Relaxed point defects in SbP3In4 (I-42m)

Each is one defect in a periodic cell, named by the atoms that it adds and removes. Nearby atoms may have rearranged, and its site needn't be the most stable one. Unless it was free, the lattice is the bulk crystal's, which may come from another functional.

Sb in place of one P atom (In24P17Sb7, charge -2), loosely relaxed in r2SCAN+rVV10:
48
Lattice="3.0228 -9.0685 -6.027 3.0228 9.0685 -6.027 9.0685 -3.0228 6.027" pbc="T T T"
P 5.978 -3.17 -9.203
In 7.525 -1.558 -7.979
In 4.459 1.448 -7.951
In 4.534 -4.526 -7.511
Sb 5.953 -0.119 -6.314
Sb 8.994 -3.043 -6.132
P 5.993 -6.015 -6.005
Sb 15.045 -3.058 -6.004
Sb 8.966 2.86 -5.893
Sb 3.246 -2.741 -5.803
In 10.607 -1.411 -4.592
In 4.611 4.538 -4.57
In 4.585 -7.463 -4.466
In 13.42 -4.685 -4.473
In 7.482 -4.671 -4.44
In 7.29 1.225 -4.254
In 5.164 -0.902 -3.67
P 6.12 -9.079 -3.165
P 11.899 -3.091 -3.173
P 2.962 -5.986 -3.133
P 9.072 -6.063 -2.988
P 9.109 -0.11 -3.005
P 5.964 3.045 -3.004
P 12.06 2.972 -3.033
P 9.056 6.018 -3.042
P 6.086 -3.218 -2.92
P 2.849 0.047 -2.926
In 10.465 -10.5 -1.612
In 7.593 -7.654 -1.592
In 7.705 -1.741 -1.581
In 1.526 -1.646 -1.566
In 10.471 1.548 -1.6
In 4.326 1.643 -1.563
In 7.622 4.417 -1.6
In 4.427 -4.586 -1.536
In 10.528 -4.512 -1.495
P 9.069 -9.055 -0.057
Sb 12.057 -0.104 -0.076
Sb 6.073 -0.007 -0.108
P 9.018 2.964 -0.056
P 3.022 -3.055 -0.041
P 9.069 -3.079 0.063
In 10.528 -7.516 1.395
In 4.515 -1.624 1.476
In 7.61 -4.507 1.564
In 10.415 -1.588 1.619
In 7.605 1.58 1.58
P 9.044 0.039 3.044

Sb in place of one P atom (In24P17Sb7, charge -4), loosely relaxed in r2SCAN+rVV10:
48
Lattice="3.0228 -9.0685 -6.027 3.0228 9.0685 -6.027 9.0685 -3.0228 6.027" pbc="T T T"
P 6.025 -3.208 -9.072
Sb 6.054 2.976 -9.076
In 6.897 -0.942 -8.049
In 4.577 -4.651 -7.598
In 4.643 1.088 -7.546
Sb 8.845 -2.776 -6.271
P 6.078 -5.926 -5.973
Sb 3.044 -2.938 -6.001
Sb 9.112 2.85 -5.921
P 6.12 5.984 -5.823
P 5.832 -0.227 -5.67
In 4.785 -7.633 -4.623
In 7.529 -4.452 -4.473
In 10.592 -1.457 -4.547
In 13.688 -4.546 -4.438
In 7.365 1.268 -4.365
In 4.661 4.503 -4.39
In 4.333 -1.429 -3.931
P 12.012 -3.044 -3.11
P 6.155 -9.104 -3.047
P 9.043 -5.962 -3.031
P 9.097 -0.042 -2.997
P 6.152 3.014 -2.954
P 12.033 3.001 -3.045
P 9.153 6.008 -2.96
P 6.095 -3.074 -2.892
P 2.776 0.396 -2.87
In 2.153 -2.083 -2.017
In 7.693 -7.667 -1.651
In 10.487 -4.405 -1.583
In 10.434 1.649 -1.589
In 4.412 1.78 -1.574
In 10.632 -10.604 -1.509
In 7.666 -1.601 -1.549
In 7.611 4.543 -1.475
In 4.568 -4.443 -1.373
Sb 0.301 -0.27 -0.25
P 9.068 -9.151 -0.098
Sb 12.151 0.002 -0.141
P 9.086 -2.983 0.049
Sb 6.02 0.05 -0.029
P 9.089 3.103 0.034
In 10.343 -7.582 1.422
In 10.435 -1.35 1.538
In 7.665 -4.449 1.582
In 7.608 1.707 1.572
In 4.56 -1.63 1.66
P 8.941 0.084 3.026

P in place of one In atom (In23P19Sb6, charge +2), relaxed in r2SCAN+rVV10:
48
Lattice="3.0228 -9.0685 -6.027 3.0228 9.0685 -6.027 9.0685 -3.0228 6.027" pbc="T T T"
P 6.051 -3.096 -9
In 4.663 1.356 -7.664
In 4.58 -4.693 -7.553
In 7.4 -1.382 -7.644
Sb 9.007 -3.033 -6.084
P 12.012 -0.007 -6.086
Sb 3.099 3.035 -6.106
Sb 3.033 -3.002 -6.034
P 6.038 0.001 -6.024
Sb 9.043 3.012 -5.953
Sb 3.107 -8.998 -5.922
P 5.878 -6.22 -5.796
P 4.604 -7.482 -4.456
In 10.618 -1.432 -4.474
In 13.525 -4.657 -4.354
In 7.422 -4.632 -4.405
In 4.637 -1.41 -4.439
In 7.404 1.399 -4.387
In 4.649 4.611 -4.443
P 5.866 -8.881 -3.189
P 3.206 -6.216 -3.191
P 9.09 -6.014 -3.032
P 6.055 -2.994 -3.003
P 12.071 -3.017 -3.043
P 3.023 0.01 -3.027
P 9.069 0.008 -3.015
P 5.998 3.017 -2.947
In 10.502 -10.426 -1.581
In 7.607 -7.555 -1.616
In 4.52 -4.472 -1.599
In 10.477 -4.414 -1.576
In 1.673 -1.602 -1.571
In 7.681 -1.6 -1.575
In 10.5 1.612 -1.599
In 7.658 4.438 -1.57
In 4.394 1.551 -1.521
P 3.047 -3.068 -0.022
P 9.074 -3.016 0.003
Sb 6.115 0.044 0.011
P 9.14 3.07 -0.015
In 10.467 -7.662 1.491
In 4.467 -1.58 1.499
In 10.537 -1.597 1.516
In 7.666 -4.414 1.588
In 7.72 1.667 1.584
P 9.105 -6.034 3.027
P 6.046 -2.995 3.043
P 9.107 -0.016 2.976

P in place of one In atom (In23P19Sb6, charge -2), loosely relaxed in r2SCAN+rVV10:
48
Lattice="3.0228 -9.0685 -6.027 3.0228 9.0685 -6.027 9.0685 -3.0228 6.027" pbc="T T T"
P 6.032 -3.055 -9.079
In 4.723 1.39 -7.799
In 4.572 -4.634 -7.683
In 7.572 -1.447 -7.719
P 6.09 -0.017 -6.132
Sb 3.091 2.957 -6.114
Sb 9.028 -3.091 -6.007
P 6.062 6.01 -5.994
P 5.866 -5.976 -5.924
Sb 3.363 -8.827 -5.685
In 13.619 -4.58 -4.603
In 4.639 -1.374 -4.518
In 10.671 -1.428 -4.509
In 7.41 1.435 -4.468
In 7.363 -4.651 -4.357
In 4.634 4.583 -4.443
P 5.032 -6.536 -3.932
P 5.982 -9.1 -3.254
P 3.065 -5.901 -3.184
P 12.093 -3.057 -3.111
P 9.066 0.007 -3.061
P 9.03 -6.093 -3.012
P 6.043 -2.91 -3.013
P 2.97 -0.082 -3.035
P 12.091 3.026 -2.996
P 5.955 2.939 -2.934
P 9.173 5.901 -2.943
In 7.559 -7.813 -1.703
In 10.453 -4.418 -1.657
In 4.439 -4.376 -1.625
In 7.63 -1.518 -1.564
In 10.487 1.578 -1.6
In 7.637 4.362 -1.554
In 4.245 1.522 -1.474
In 10.625 -10.673 -1.426
In 1.511 -1.569 -1.431
P 9.073 -9.103 -0.066
Sb 6.036 -6.087 -0.083
Sb 12.068 -6.01 -0.064
P 9.043 -3.021 -0.041
P 9.086 2.965 0.013
Sb 5.945 -0.059 0.08
In 10.404 -7.588 1.495
In 7.66 -4.506 1.538
In 10.498 -1.632 1.545
In 7.622 1.57 1.58
In 4.454 -1.782 1.77
P 9.033 -0.074 2.997

P in place of one In atom (In23P19Sb6, charge -4), loosely relaxed in r2SCAN+rVV10:
48
Lattice="3.0228 -9.0685 -6.027 3.0228 9.0685 -6.027 9.0685 -3.0228 6.027" pbc="T T T"
P 6.039 -3.013 -9.054
In 7.555 -1.434 -7.685
In 4.953 -5.033 -7.605
In 4.613 1.497 -7.648
Sb 3.183 -3.139 -6.23
P 6.068 0.007 -6.125
Sb 8.951 -3.177 -5.986
P 12.139 -0.063 -6.038
Sb 3.004 3.047 -5.975
Sb 3.362 -8.746 -5.756
P 5.512 -6.524 -5.303
In 13.677 -4.521 -4.594
In 7.49 1.472 -4.563
In 10.652 -1.473 -4.522
In 4.602 -1.416 -4.543
In 7.225 -4.877 -4.416
In 4.691 4.707 -4.431
P 4.708 -7.208 -3.346
P 6.164 -9.142 -3.075
P 6.042 -2.975 -3.058
P 12.129 -3.017 -3.077
P 2.997 -0.042 -3.071
P 9.076 0.01 -3.094
P 6.066 2.994 -3.075
P 9.117 -6.063 -3.047
P 2.896 -5.849 -2.993
In 7.76 -7.778 -1.672
In 10.553 -4.46 -1.624
In 4.367 -4.314 -1.615
In 7.606 -1.529 -1.614
In 10.506 1.618 -1.642
In 4.04 1.918 -1.602
In 7.646 4.434 -1.644
In 10.601 -10.648 -1.508
In 1.472 -1.494 -1.517
Sb 6.079 -6.06 -0.219
Sb 5.937 0.183 -0.17
P 9.041 -3.039 -0.087
P 3.023 -2.922 0.004
P 9.122 3.062 -0.041
In 10.492 -7.567 1.467
In 7.609 -4.509 1.503
In 4.57 -1.58 1.544
In 7.677 1.589 1.515
In 10.419 -1.654 1.573
P 9.062 -6.02 2.943
P 6.109 -3.071 2.962
P 9.029 -0.034 3.002

P in place of one In atom (In23P19Sb6, charge -6), loosely relaxed in r2SCAN+rVV10:
48
Lattice="3.0228 -9.0685 -6.027 3.0228 9.0685 -6.027 9.0685 -3.0228 6.027" pbc="T T T"
P 6.074 -3.048 -9.136
P 5.616 3.212 -8.531
In 7.776 -1.318 -8.07
In 4.729 -4.7 -7.666
In 4.547 1.17 -7.526
P 6.03 -6.237 -6.165
Sb 9.01 -3.009 -6.062
P 6.147 -0.198 -6.102
P 11.996 -0.024 -6.022
Sb 3.024 -3.211 -5.946
Sb 3.338 -8.699 -5.696
In 7.561 1.396 -4.658
In 7.364 -4.749 -4.574
In 13.666 -4.567 -4.623
In 4.723 4.662 -4.559
In 4.659 -1.462 -4.448
In 10.739 -1.506 -4.413
P 4.412 -6.163 -3.694
P 5.234 -8.123 -3.338
P 6.173 2.997 -3.174
P 9.04 -6.07 -3.104
P 12.062 -3.229 -3.007
P 6.172 -3.008 -3.033
P 3.037 -0.036 -3.009
P 9.113 0 -3.045
In 7.702 -8.186 -2.24
In 4.569 1.642 -1.682
In 7.665 -1.528 -1.569
In 10.53 1.611 -1.614
In 7.672 4.438 -1.603
In 10.449 -4.611 -1.537
In 4.664 -4.485 -1.502
In 10.486 -10.626 -1.427
In 1.588 -1.513 -1.362
Sb 6.364 -6.291 -0.225
P 9.056 -3.06 -0.004
P 3.213 -2.94 0.04
Sb 12.051 -0.073 0.044
P 9.097 2.997 -0.031
Sb 5.903 -0.123 0.072
In 7.619 1.557 1.512
In 7.537 -4.51 1.55
In 10.291 -7.744 1.708
In 10.412 -1.639 1.666
In 4.129 -1.469 2.111
P 6.069 -3.062 2.995
P 9.061 -5.92 3.066
P 8.981 -0.023 3.063

P in place of one In atom (In23P19Sb6, charge +1, atomic moments summing to 0.5 μB), loosely relaxed in r2SCAN+rVV10:
48
Lattice="3.0228 -9.0685 -6.027 3.0228 9.0685 -6.027 9.0685 -3.0228 6.027" pbc="T T T"
P 6.055 -3.086 -8.992
In 7.459 -1.387 -7.658
In 4.668 1.407 -7.679
In 4.582 -4.687 -7.555
Sb 9.009 -3.046 -6.056
P 6.056 0.012 -6.061
P 12.024 0.012 -6.076
Sb 3.079 3.028 -6.078
Sb 9.051 3.023 -6.024
Sb 3.16 -8.951 -5.877
P 5.882 -6.209 -5.847
In 4.645 -1.406 -4.478
In 10.636 -1.424 -4.478
P 4.643 -7.436 -4.394
In 7.405 -4.655 -4.416
In 13.549 -4.632 -4.359
In 7.431 1.419 -4.428
In 4.648 4.616 -4.436
P 5.97 -9.021 -3.208
P 3.082 -6.11 -3.22
P 9.07 -6.034 -3.028
P 6.04 -2.999 -3.02
P 12.077 -3.009 -3.036
P 3.033 0.005 -3.035
P 9.074 0.016 -3.025
P 6.017 3.011 -2.958
P 9.12 6.035 -2.956
In 7.588 -7.635 -1.655
In 4.448 -4.482 -1.649
In 10.478 -4.422 -1.591
In 7.667 -1.591 -1.593
In 10.489 1.619 -1.58
In 7.662 4.431 -1.558
In 10.523 -10.434 -1.545
In 1.676 -1.579 -1.542
In 4.401 1.557 -1.526
Sb 12.072 -6.036 -0.001
P 3.055 -3.072 -0.017
P 9.07 -3.013 -0.016
Sb 6.087 0.008 0.021
P 9.133 3.068 0.015
In 10.518 -1.606 1.531
In 10.398 -7.612 1.551
In 7.662 -4.42 1.57
In 4.502 -1.662 1.563
In 7.692 1.65 1.582
P 9.094 -0.016 2.984
P 9.066 -5.983 3.058

P in place of one In atom (In23P19Sb6, charge -1, atomic moments summing to 0.5 μB), loosely relaxed in r2SCAN+rVV10:
48
Lattice="3.0228 -9.0685 -6.027 3.0228 9.0685 -6.027 9.0685 -3.0228 6.027" pbc="T T T"
P 6.006 -3.077 -9.045
In 7.47 -1.393 -7.719
In 4.686 1.395 -7.742
In 4.569 -4.693 -7.596
Sb 9.041 -3.02 -6.082
P 6.047 -0.006 -6.09
Sb 3.069 2.987 -6.107
Sb 9.034 3.01 -6.067
P 6.029 6.029 -6.025
P 5.928 -6.108 -5.858
Sb 3.286 -8.861 -5.75
In 13.592 -4.593 -4.571
In 4.628 -1.403 -4.482
In 10.667 -1.412 -4.497
In 7.411 1.424 -4.457
In 7.442 -4.628 -4.428
In 4.618 4.608 -4.448
P 5.14 -6.826 -3.864
P 5.979 -8.987 -3.208
P 3.1 -6.028 -3.179
P 12.093 -3.04 -3.099
P 9.047 -0.005 -3.054
P 9.075 -6.053 -3.026
P 6.037 -2.988 -3.026
P 2.981 -0.056 -3.024
P 5.961 2.967 -2.965
P 12.064 3.028 -3.008
P 9.096 5.973 -2.997
In 7.605 -7.703 -1.652
In 4.401 -4.42 -1.623
In 10.494 -4.423 -1.627
In 7.643 -1.59 -1.588
In 10.464 1.583 -1.606
In 7.635 4.385 -1.588
In 10.565 -10.642 -1.473
In 1.491 -1.562 -1.474
In 4.328 1.522 -1.511
P 9.062 -9.086 -0.061
Sb 12.07 -6.037 -0.023
P 9.062 -3.036 -0.034
Sb 6.04 -0.023 0.032
P 9.077 2.996 -0.007
In 10.42 -7.629 1.538
In 7.644 -4.47 1.544
In 10.507 -1.625 1.538
In 4.444 -1.675 1.62
In 7.671 1.594 1.597
P 9.049 -0.076 3.005

P in place of one In atom (In23P19Sb6, charge -3, atomic moments summing to 0.4 μB), loosely relaxed in r2SCAN+rVV10:
48
Lattice="3.0228 -9.0685 -6.027 3.0228 9.0685 -6.027 9.0685 -3.0228 6.027" pbc="T T T"
P 6.027 -2.998 -9.106
P 6.068 2.974 -9.047
In 4.949 -5.015 -7.718
In 7.447 -1.444 -7.637
In 4.604 1.409 -7.618
Sb 3.175 -3.195 -6.225
Sb 8.969 -3.133 -6.018
P 6.028 -0.023 -6.045
P 12.128 -0.049 -6.008
Sb 3.023 3.045 -6.023
Sb 3.3 -8.76 -5.804
P 5.585 -6.521 -5.456
In 13.622 -4.513 -4.608
In 7.256 -4.848 -4.475
In 4.569 -1.485 -4.514
In 10.64 -1.46 -4.488
In 7.471 1.427 -4.502
In 4.684 4.708 -4.467
P 5.114 -6.98 -3.321
P 9.089 -6.077 -3.07
P 12.093 -3.044 -3.062
P 2.982 -0.041 -3.088
P 6.061 3.025 -3.081
P 6.016 -9.026 -3.001
P 6.024 -3.039 -3.049
P 9.061 -0.008 -3.05
In 4.055 1.923 -1.688
In 7.645 4.461 -1.654
In 7.741 -7.701 -1.583
In 10.53 -4.512 -1.616
In 4.402 -4.415 -1.574
In 7.579 -1.581 -1.603
In 10.503 1.619 -1.641
In 10.575 -10.571 -1.527
In 1.506 -1.493 -1.513
Sb 5.926 0.186 -0.206
P 9.037 -3.065 -0.09
P 9.103 3.068 -0.065
Sb 6.088 -6.048 -0.04
P 3.035 -2.938 -0.025
In 10.56 -7.633 1.537
In 10.43 -1.653 1.523
In 4.486 -1.482 1.52
In 7.652 1.593 1.48
In 7.64 -4.442 1.584
P 9.02 -0.031 2.937
P 9.101 -6.02 2.976
P 6.055 -2.979 2.967

P in place of one In atom (In23P19Sb6, charge -5, atomic moments summing to 0.5 μB), loosely relaxed in r2SCAN+rVV10:
48
Lattice="3.0228 -9.0685 -6.027 3.0228 9.0685 -6.027 9.0685 -3.0228 6.027" pbc="T T T"
P 6.08 -3.049 -9.124
P 5.65 3.188 -8.58
In 7.714 -1.279 -8.02
In 4.745 -4.718 -7.663
In 4.515 1.195 -7.532
P 6 -6.277 -6.143
Sb 8.968 -3.035 -6.098
P 6.12 -0.168 -6.106
Sb 3.033 -3.207 -5.978
P 12.01 -0.043 -6.032
Sb 3.354 -8.751 -5.714
In 7.343 -4.78 -4.559
In 13.667 -4.58 -4.621
In 7.539 1.39 -4.628
In 4.726 4.661 -4.553
In 4.654 -1.478 -4.459
In 10.684 -1.529 -4.46
P 4.448 -6.186 -3.746
P 5.284 -8.162 -3.417
P 6.168 3.002 -3.159
P 9.053 -6.1 -3.098
P 9.102 -0.016 -3.051
P 12.062 -3.206 -3.039
P 6.154 -3.014 -3.029
P 3.06 -0.05 -3.011
In 7.598 -8.046 -2.062
In 4.567 1.635 -1.667
In 10.462 -4.605 -1.558
In 7.665 -1.559 -1.557
In 10.512 1.606 -1.619
In 7.683 4.45 -1.613
In 4.62 -4.465 -1.507
In 10.53 -10.628 -1.417
In 1.605 -1.534 -1.383
Sb 6.306 -6.218 -0.148
P 9.077 -3.07 -0.009
Sb 12.052 -0.054 0.043
P 9.093 3.003 -0.032
P 3.212 -2.928 0.062
Sb 5.926 -0.124 0.071
In 7.64 1.546 1.508
In 7.589 -4.476 1.583
In 10.319 -7.728 1.679
In 10.439 -1.655 1.662
In 4.155 -1.412 2.089
P 6.09 -3.038 3.006
P 9.071 -5.947 3.066
P 9.006 -0.037 3.052
